Relaxed surfaces of ZrZn4Ni (R3m)

Miller indices refer to the conventional cell with roughly a = 5.0 Å, c = 12.1 Å. A slab's termination, or an adsorbate's site, needn't be the most stable one. Unless it was free, the lattice is the bulk crystal's, which may come from another functional.

A (10-11) slab with O added as an adsorbate (2 Ni, 1 O, 8 Zn and 2 Zr atoms), relaxed in RPBE with the first 6 atoms held:
13
Lattice="5.0761 0 0 -2.538 4.4501 0 0 0 21.7588" pbc="T T F"
Zn 1.283 0.671 6.058
Zn 3.793 0.671 6.058
Ni 2.538 2.823 6.597
Zr 0 2.933 7.78
Zn 0 0.046 8.323
Zn 2.538 1.575 8.858
Ni 0.056 1.521 10.288
Zn 1.157 3.813 10.442
Zn -1.354 3.618 10.479
Zr 2.187 1.492 12.122
Zn 2.244 4.441 12.74
Zn -0.293 2.961 12.793
O 0.932 1.453 13.592

A (10-11) slab with O added as an adsorbate (2 Ni, 1 O, 8 Zn and 2 Zr atoms), relaxed in RPBE with the first 6 atoms held:
13
Lattice="5.0761 0 0 -2.538 4.4501 0 0 0 21.7588" pbc="T T F"
Zn 1.283 0.671 6.058
Zn 3.793 0.671 6.058
Ni 2.538 2.823 6.597
Zr 0 2.933 7.78
Zn 0 0.046 8.323
Zn 2.538 1.575 8.858
Zn -1.261 3.649 10.389
Zn 1.261 3.649 10.389
Ni 0 1.457 10.47
Zr 2.538 1.542 12.09
Zn 0 0.106 12.701
Zn 0 3.08 12.727
O 2.538 2.69 13.59

A (10-11) slab (2 Ni, 8 Zn and 2 Zr atoms), relaxed in RPBE with the first 6 atoms held:
12
Lattice="5.0761 0 0 -2.538 4.4501 0 0 0 21.7588" pbc="T T F"
Zn 1.283 0.671 6.058
Zn 3.793 0.671 6.058
Ni 2.538 2.823 6.597
Zr 0 2.933 7.78
Zn 0 0.046 8.323
Zn 2.538 1.575 8.858
Ni -0.003 1.565 10.344
Zn -1.247 3.774 10.44
Zn 1.259 3.763 10.443
Zr 2.552 1.573 11.972
Zn 0.008 0.087 12.716
Zn 0.008 3.005 12.75

A (10-11) slab with CO added as an adsorbate (1 C, 2 Ni, 1 O, 8 Zn and 2 Zr atoms), relaxed in RPBE with the first 6 atoms held:
14
Lattice="5.0761 0 0 -2.538 4.4501 0 0 0 21.7588" pbc="T T F"
Zn 1.283 0.671 6.058
Zn 3.793 0.671 6.058
Ni 2.538 2.823 6.597
Zr 0 2.933 7.78
Zn 0 0.046 8.323
Zn 2.538 1.575 8.858
Ni 0.001 1.646 10.294
Zn -1.247 3.852 10.444
Zn 1.247 3.852 10.444
Zr 2.539 1.672 12.095
Zn 0 0.192 12.713
Zn 0.001 3.103 12.747
C 2.543 1.652 14.331
O 2.546 1.655 15.492

A (10-11) slab with CO added as an adsorbate (1 C, 2 Ni, 1 O, 8 Zn and 2 Zr atoms), relaxed in RPBE with the first 6 atoms held:
14
Lattice="5.0761 0 0 -2.538 4.4501 0 0 0 21.7588" pbc="T T F"
Zn 0 3.014 6.533
Zn 0 0.064 6.555
Zr 2.538 1.569 7.301
Ni 0 1.551 8.857
Zn -1.267 3.771 8.858
Zn 1.267 3.771 8.858
Zn 2.534 1.585 10.354
Zn 0.004 0.069 10.946
Zr 0.002 2.926 11.523
Ni 2.579 2.891 12.872
Zn 3.756 0.627 13.075
Zn 1.263 0.801 13.059
C 3.23 2.875 14.526
O -1.535 2.889 15.649
